Relaxed structures from a DFT study of an N vacancy near the interface of Si3N4 on the polar faces of GaN

They can include metastable forms and reference structures, such as a clean host or a free molecule. Learned potentials proposed many of the starting structures, and made any amorphous part.

A periodic cell (Ga150H42N291Si100, charge +1), relaxed in HSE06:
583
Lattice="11.0371 11.4701 0 -11.9201 11.4701 0 -0.2932 -0.2245 23.9293" pbc="T T T"
H -4.192 10.246 0.037
H 7.357 10.355 0.067
N -1.737 12.682 0.447
N 9.719 12.677 0.463
N -0.406 18.076 0.527
N 0.001 6.574 0.621
N -2.308 4.373 0.7
N -2.733 15.856 0.688
N 5.669 16.414 0.744
N 2.192 8.863 0.837
N -0.921 9.613 0.799
N -7.174 11.071 0.772
N -4.922 13.425 0.814
N 6.562 13.389 0.799
N -8.081 14.165 0.845
N 3.433 14.159 0.806
N 0.333 15.024 0.844
N -5.794 16.438 0.754
N 1.733 20.306 0.836
N -1.369 21.084 0.804
N 0.742 3.533 0.853
N 3.052 5.767 0.885
N -3.175 7.335 0.949
N -6.205 8.061 0.9
N 5.279 8.077 0.919
N 4.391 11.164 0.918
N -10.232 11.877 0.876
N 1.277 11.896 0.887
N 2.623 17.227 0.866
N -3.607 18.809 0.937
N -4.052 10.389 1.024
N 7.455 10.393 1.066
Ga -3.174 13.948 1.25
Ga -2.232 10.949 1.312
Ga 8.314 13.957 1.261
Ga 0.413 1.66 1.377
Ga -0.533 4.853 1.445
Ga -3.642 5.546 1.45
Ga 4.75 6.251 1.416
Ga 1.773 7.029 1.356
Ga -1.345 7.818 1.37
Ga 0.858 10.166 1.396
Ga 9.274 10.954 1.367
Ga -5.385 11.726 1.435
Ga -0.029 13.135 1.368
Ga -6.228 14.629 1.409
Ga 5.269 14.618 1.42
Ga -0.966 16.328 1.416
Ga 4.312 17.721 1.416
Ga 1.344 18.479 1.359
Ga -1.777 19.287 1.356
Ga 0.413 21.627 1.408
Ga 2.572 4.071 1.46
Ga -7.554 9.321 1.491
Ga 3.927 9.329 1.502
Ga -8.541 12.352 1.461
Ga 2.932 12.396 1.523
Ga 2.153 15.539 1.457
Ga -4.076 17.013 1.453
Ga -4.472 8.599 1.569
Ga 7.017 8.596 1.581
Ga 6.197 11.747 1.615
N -1.373 7.839 3.331
N -2.251 10.93 3.295
N 9.236 10.925 3.336
N -0.08 13.206 3.342
N -3.118 13.967 3.267
N 8.354 13.958 3.279
N -0.948 16.293 3.337
N 1.253 18.545 3.346
N -1.809 19.305 3.319
N 0.355 1.726 3.352
N 2.568 3.992 3.406
N -0.514 4.814 3.362
N -3.608 5.534 3.375
N 4.821 6.313 3.386
N 1.697 7.088 3.355
N -7.567 9.352 3.409
N 3.922 9.369 3.421
N 0.823 10.119 3.374
N -5.386 11.657 3.392
N -8.443 12.406 3.408
N 3.045 12.42 3.447
N -6.265 14.725 3.367
N 5.224 14.713 3.373
N 2.14 15.457 3.4
N -4.043 17.01 3.376
N 4.375 17.774 3.383
N 0.378 21.576 3.376
N -4.477 8.603 3.472
N 7.014 8.607 3.484
N 6.126 11.663 3.505
Ga -4.906 13.457 3.946
Ga 0.805 3.496 4.003
Ga -2.269 4.258 3.987
Ga 3.026 5.8 3.971
Ga -0.047 6.593 4.014
Ga -3.128 7.324 4.013
Ga 2.128 8.855 4.023
Ga -0.944 9.64 3.975
Ga -4.019 10.422 3.996
Ga -10.234 11.907 3.991
Ga 1.239 11.915 3.998
Ga -1.826 12.699 3.987
Ga 9.657 12.699 4.016
Ga 6.587 13.478 4.018
Ga -8.017 14.196 4.021
Ga 0.366 14.973 3.996
Ga -2.707 15.728 3.978
Ga -5.815 16.492 4.018
Ga 5.662 16.493 4.021
Ga 2.584 17.267 3.978
Ga -0.489 18.06 4.019
Ga -3.562 18.789 4.025
Ga 1.687 20.316 4.023
Ga -1.376 21.098 3.999
Ga -6.249 8.075 4.055
Ga 5.236 8.076 4.065
Ga 7.487 10.401 4.065
Ga -7.13 11.147 4.05
Ga 4.35 11.149 4.09
Ga 3.469 14.207 4.052
N -2.266 4.265 5.936
N 3.027 5.8 5.94
N -0.948 9.647 5.934
N -4.024 10.412 5.947
N -1.825 12.694 5.949
N -4.911 13.453 5.92
N -2.704 15.743 5.93
N 2.577 17.271 5.944
N -1.387 1.218 5.976
N 0.81 3.5 5.956
N -0.063 6.577 5.962
N -3.138 7.336 5.953
N -6.256 8.089 5.986
N 5.232 8.094 5.998
N 2.139 8.875 5.972
N 7.463 10.405 6.002
N -7.135 11.151 5.992
N 4.348 11.159 6.025
N -10.234 11.918 5.964
N 1.25 11.93 5.966
N 6.57 13.46 5.97
N -8.015 14.205 5.971
N 3.465 14.215 5.994
N 0.369 14.981 5.951
N -5.801 16.5 5.959
N 5.67 16.496 5.961
N -0.508 18.049 5.965
N -3.575 18.809 5.967
N 1.687 20.337 5.97
N -1.39 21.109 5.955
Ga 0.384 1.724 6.629
Ga -2.708 2.491 6.609
Ga 2.58 4.017 6.585
Ga -0.498 4.782 6.58
Ga -3.596 5.546 6.556
Ga 4.788 6.295 6.592
Ga 1.717 7.081 6.578
Ga -1.377 7.875 6.582
Ga -4.478 8.624 6.557
Ga 7.007 8.613 6.598
Ga -7.586 9.366 6.605
Ga 3.901 9.366 6.62
Ga -10.666 10.144 6.627
Ga 0.811 10.152 6.607
Ga -2.265 10.913 6.593
Ga 9.226 10.906 6.638
Ga -5.36 11.675 6.584
Ga 6.125 11.675 6.623
Ga -8.473 12.427 6.611
Ga 3.005 12.436 6.631
Ga -0.064 13.203 6.618
Ga -3.158 13.961 6.576
Ga -6.244 14.709 6.579
Ga 5.232 14.717 6.612
Ga 2.132 15.495 6.603
Ga -0.942 16.257 6.59
Ga -4.035 17.018 6.566
Ga 4.339 17.767 6.594
Ga 1.268 18.551 6.595
Ga -1.817 19.34 6.613
N 2.579 4.015 8.541
N -0.489 4.787 8.531
N -3.603 5.559 8.489
N -6.696 6.29 8.541
N 4.794 6.292 8.54
N 1.721 7.091 8.522
N -1.377 7.908 8.532
N -4.492 8.633 8.498
N 6.993 8.627 8.541
N -7.596 9.357 8.543
N -5.377 11.665 8.545
N -3.163 13.973 8.528
N -6.251 14.708 8.53
N -0.934 16.267 8.543
N -4.043 17.04 8.504
N 1.266 18.561 8.537
N 0.387 1.724 8.601
N -2.719 2.496 8.558
N 3.9 9.362 8.56
N -10.667 10.147 8.6
N 0.818 10.159 8.576
N -2.271 10.92 8.551
N 9.214 10.91 8.597
N 6.109 11.668 8.583
N -8.479 12.43 8.565
N 3.006 12.442 8.585
N -0.056 13.205 8.591
N 5.224 14.708 8.559
N 2.13 15.493 8.559
N -1.819 19.375 8.563
Ga -2.274 4.304 9.124
Ga -0.057 6.601 9.097
Ga -3.161 7.355 9.081
Ga -6.251 8.089 9.122
Ga -2.72 15.774 9.125
Ga -0.503 18.075 9.148
Ga -3.59 18.825 9.137
Ga -1.39 1.23 9.211
Ga 0.836 3.513 9.224
Ga -5.353 5.023 9.15
Ga 3.021 5.794 9.167
Ga 5.233 8.079 9.15
Ga -9.349 8.86 9.224
Ga 2.132 8.869 9.189
Ga -0.938 9.693 9.24
Ga -4.039 10.4 9.166
Ga 7.442 10.396 9.207
Ga -7.162 11.14 9.162
Ga 4.321 11.149 9.182
Ga -1.839 12.705 9.182
Ga -4.928 13.446 9.17
Ga 6.553 13.454 9.205
Ga -8.02 14.212 9.188
Ga 3.45 14.229 9.218
Ga 0.383 14.992 9.234
Ga -5.793 16.486 9.152
Ga 2.564 17.277 9.193
Ga -10.213 11.911 9.283
Ga 1.261 11.924 9.271
Ga -1.375 21.146 9.298
N -2.277 4.349 11.048
N -0.064 6.643 11.017
N -3.164 7.377 10.989
N -2.733 15.82 11.05
N -5.34 4.993 11.098
N 3.016 5.795 11.109
N 5.234 8.049 11.098
N -6.243 8.061 11.056
N 2.141 8.854 11.149
N -4.05 10.396 11.133
N -7.201 11.091 11.099
N 4.28 11.106 11.125
N -1.862 12.724 11.123
N -4.925 13.423 11.134
N -8.017 14.213 11.135
N -5.785 16.453 11.105
N 2.552 17.286 11.137
N -0.518 18.117 11.07
N -3.592 18.856 11.055
N -1.418 1.251 11.154
N 0.834 3.534 11.219
N -9.342 8.837 11.184
N 7.422 10.398 11.182
N 6.55 13.442 11.178
N 3.446 14.241 11.175
N 0.373 15.013 11.228
N -0.932 9.763 11.263
N -10.204 11.901 11.268
N 1.274 11.917 11.258
N -1.373 21.214 11.335
Ga -0.508 4.873 11.622
Ga -1.419 7.916 11.619
Ga -2.703 2.581 11.709
Ga -3.61 5.631 11.699
Ga 4.792 6.242 11.709
Ga -6.686 6.271 11.671
Ga 1.691 7.053 11.713
Ga -4.492 8.595 11.676
Ga 6.986 8.591 11.73
Ga -7.555 9.287 11.743
Ga 3.92 9.296 11.719
Ga -5.444 11.621 11.7
Ga 6.036 11.637 11.737
Ga -3.156 14.042 11.685
Ga -6.252 14.673 11.746
Ga -0.976 16.348 11.654
Ga -4.061 17.097 11.719
Ga -2.36 11.01 11.842
Ga -8.423 12.432 11.842
Ga -0.101 13.2 11.837
Ga 5.219 14.706 11.768
Ga 1.219 18.529 11.823
Ga -1.848 19.373 11.758
Ga 0.358 1.724 11.85
Ga 2.622 4.038 11.877
Ga 0.903 10.123 11.949
Ga 9.125 11.005 11.87
Ga 3.045 12.45 11.856
Ga 2.143 15.54 11.904
Ga -10.556 10.11 12.016
H 0.226 1.56 13.398
H -8.126 12.585 13.434
H 3.349 12.617 13.45
H -0.246 13.02 13.38
N -1.528 7.873 13.502
N -5.815 11.437 13.532
N -3.015 14.436 13.538
N -2.515 2.987 13.561
N -0.661 5.253 13.553
N -3.385 5.794 13.611
N -6.468 6.131 13.557
N 4.989 6.081 13.614
N 1.418 7.151 13.624
N -4.508 8.297 13.568
N 6.94 8.289 13.629
N 5.653 11.481 13.575
N -1.156 16.681 13.587
N -3.87 17.256 13.639
N 3.012 4.187 13.738
N -7.437 8.688 13.741
N 0.926 18.608 13.749
N -1.967 19.298 13.661
N 4.018 8.679 13.784
N -6.314 14.558 13.817
N 2.465 15.79 13.782
N 1.535 9.848 13.935
N -2.9 11.473 13.912
N 5.113 14.637 13.87
H 0.013 4.623 14.016
N -9.935 9.817 13.972
N 8.566 11.481 13.966
H -5.339 14.779 14.041
H -0.488 16.022 14.009
Si -2.293 4.617 14.068
Si -0.233 6.94 14.075
Si -3.086 7.444 14.102
H -7.237 9.625 14.121
H 4.253 9.619 14.133
H 6.079 14.905 14.087
Si -2.799 16.053 14.077
Si -5.989 7.628 14.18
Si 5.458 7.588 14.207
Si -3.562 18.889 14.183
Si -7.309 16.047 14.333
Si 4.065 16.177 14.306
Si -0.695 18.314 14.276
Si 2.327 8.379 14.377
H -0.005 14.17 14.444
H 0.434 2.685 14.496
H -2.155 10.991 14.462
H 9.309 10.986 14.51
Si 1.925 19.81 14.483
Si -4.518 11.16 14.607
Si -6.338 12.764 14.55
Si 5.143 12.834 14.561
Si 6.942 11.207 14.662
Si -3.11 13.189 14.688
Si 8.411 13.207 14.705
N 0.575 3.438 15.175
Si 2.226 3.861 15.198
Si 0.89 10.639 15.241
N 0.098 14.893 15.158
Si -10.616 10.588 15.268
N -4.681 12.824 15.262
N 6.815 12.884 15.275
Si 1.717 15.415 15.267
N -10.427 12.264 15.522
N 1.078 12.32 15.465
N -2.164 4.436 15.732
N -0.801 10.685 15.664
N -2.741 15.808 15.743
N -1.278 22.118 15.699
N -0.196 7.144 15.792
N -2.957 7.875 15.81
N -8.533 14.165 15.823
N 2.934 14.247 15.814
N -1.38 1.866 15.913
N -5.762 7.647 15.891
N 5.606 7.663 15.916
N -4.869 10.162 15.921
N -7.268 11.902 15.893
N 4.205 11.998 15.919
N -1.843 13.329 15.87
N -3.524 19.322 15.904
N 6.545 10.232 16.002
N 4.19 16.409 16.018
N -0.869 18.251 16.026
N -7.057 16.174 16.07
Si -0.84 3.487 16.203
N 2.19 5.289 16.19
N 2.551 7.882 16.25
N -8.671 8.027 16.167
Si -0.553 12.319 16.236
Si 2.569 12.685 16.243
Si -1.334 14.945 16.162
Si -0.125 0.804 16.308
Si -8.911 12.613 16.274
H -2.381 5.19 16.369
Si -4.402 8.576 16.427
H -2.913 16.591 16.357
Si 6.96 8.611 16.473
N 1.483 16.706 16.456
Si 1.239 6.62 16.605
H 6.17 13.728 16.748
Si -1.555 7.673 16.797
Si 4.152 14.909 16.838
Si -7.086 7.924 16.885
Si 4.299 7.876 16.943
N -10.22 10 16.903
N 1.307 10.09 16.872
Si -6.189 10.848 16.917
Si 5.165 10.883 16.939
Si -2.155 19.039 16.92
Si -7.337 14.703 16.959
Si 3.607 5.287 17.143
H -5.457 13.465 17.098
Si 2.986 16.878 17.221
Si 0.016 17.216 17.169
Si -0.339 10.269 17.301
Si -0.836 21.657 17.316
N 4.11 9.539 17.368
N 5.511 14.124 17.439
N -7.23 9.563 17.51
Si -8.967 9.152 17.586
N -0.871 15.671 17.613
Si 2.413 9.152 17.669
N -6.201 13.758 17.734
N -0.501 3.989 17.756
H -4.259 6.073 17.82
H -5.096 17.499 17.838
N -1.74 6.419 17.922
N -1.117 8.936 17.882
N -9.353 12.803 17.916
N 2.15 12.795 17.894
N -1.665 20.375 17.945
N -0.187 0.302 18.027
N -0.548 11.872 17.956
N 4.101 6.603 18.084
N -4.342 8.755 18.14
N -2.517 17.883 18.121
N 3.634 18.171 18.101
N 3.52 3.945 18.167
N 6.936 8.829 18.181
N -5.084 11.555 18.181
H 1.408 12.178 18.203
N 3.188 15.438 18.185
Si -0.198 5.665 18.252
N 6.105 11.649 18.346
H -9.909 12.068 18.323
H -2.584 2.159 18.579
N 0.151 18.216 18.593
H -3.186 13.595 18.739
Si -3.151 6.095 18.807
Si -3.995 17.442 18.815
Si -4.075 10.36 18.876
Si 5.587 13.237 18.898
Si 2.41 14.122 18.9
Si -9.213 14.155 18.95
Si 7.225 10.406 18.979
N -2.255 13.671 19.134
Si -1.856 15.344 19.055
N 1.98 8.586 19.199
Si -6.043 12.701 19.176
N -1.882 2.139 19.316
Si -1.34 3.785 19.272
N -9.358 8.832 19.324
N -2.462 10.691 19.424
Si -1.515 12.151 19.405
N -3.544 15.889 19.37
Si -1.339 17.947 19.41
N -2.908 4.54 19.477
N 8.906 10.659 19.51
Si 9.904 12.099 19.48
Si -1.304 9.304 19.575
Si -1.867 20.741 19.639
Si -4.908 8.106 19.697
Si 4.27 6.163 19.826
Si 6.468 8.129 19.757
N 3.868 13.472 19.786
Si 3.861 17.773 19.815
N -0.226 5.098 19.875
Si 1.166 18.73 19.923
N -6.936 11.32 19.956
N -7.978 13.653 20.024
N 1.435 3.037 20.069
N 3.824 10.551 20.063
N 1.189 14.486 20.063
N -0.908 16.385 20.069
N -3.862 6.862 20.202
N 0.118 10.004 20.223
N 6.168 14.133 20.245
N -6.483 16.283 20.164
N 5.01 16.408 20.177
N -4.434 18.325 20.24
N 4.898 7.741 20.325
N -6.52 7.905 20.267
N -4.782 9.726 20.319
Si 1.894 10.023 20.324
N 2.154 17.339 20.252
N -2.033 19.215 20.344
Si -4.289 4.299 20.445
N 2.6 5.956 20.447
N 6.608 9.716 20.384
N -5.463 13.879 20.392
Si -4.789 15.459 20.448
N -1.566 7.97 20.503
N -9.786 11.766 20.501
Si -9.771 10.038 20.565
N 1.769 11.812 20.595
Si 0.793 16.115 20.618
N -0.491 21.341 20.551
Si 1.241 4.739 20.695
Si 3.43 12.017 20.693
Si 4.598 14.799 20.686
Si -6.672 9.702 20.797
Si -8.14 12.129 20.793
Si -6.979 14.743 20.769
Si 1.923 7.567 20.873
H -0.221 10.666 20.917
H -0.629 7.837 20.985
Si 4.365 9.259 21.04
Si 1.148 1.582 21.083
N -0.886 12.431 21.125
Si 0.749 13.041 21.094
H -0.834 22.137 21.102
N -0.482 0.891 21.181
Si -2.767 7.385 21.519
Si -3.245 18.787 21.478
N 0.258 18.802 21.533
H -0.301 19.652 21.482
N 2.727 8.939 21.609
N -8.347 9.854 21.66
N 0.59 7.37 21.842
Si -4.227 10.031 21.947
Si 7.218 9.983 21.936
N -4.147 4.379 22.2
N 7.882 11.648 22.229
N -3.508 11.69 22.158
N -4.554 15.744 22.182
N 4.087 14.983 22.312
N 0.378 16.268 22.32
N -2.362 17.446 22.344
N 0.715 4.772 22.355
N -1.94 5.987 22.38
N 8.15 8.651 22.373
N -5.958 10.129 22.393
H -4.316 12.254 22.443
N 3.738 12.332 22.39
N -7.408 15.047 22.405
Si -1.694 1.206 22.529
N -1.404 2.993 22.514
H 5.466 6.071 22.54
N -3.447 8.626 22.452
N 5.377 9.926 22.463
N -7.857 12.376 22.465
Si -2.083 12.695 22.5
N -1.779 14.48 22.54
N 1.662 2.244 22.59
H -6.167 6.059 22.563
H 7.121 12.209 22.626
N 1.26 13.727 22.591
Si -0.595 17.665 22.63
Si -0.196 6.215 22.716
Si -2.944 15.83 22.845
Si -2.526 4.394 22.861
Si -7.435 10.795 22.95
Si -6.143 16.153 22.933
Si 5.299 16.168 22.927
Si 2.987 13.815 23.027
Si 0.355 3.303 23.06
Si -8.505 13.834 23.06
Si -0.045 14.802 23.055
Si 4.409 11.052 23.208
H 1.938 8.649 23.738
H -1.233 9.354 23.708
H 1.492 20.093 23.746
H -1.728 20.858 23.716
H -6.445 7.899 23.812
H 5.029 7.919 23.833
H -3.531 7.326 23.872
H -3.957 18.768 23.86
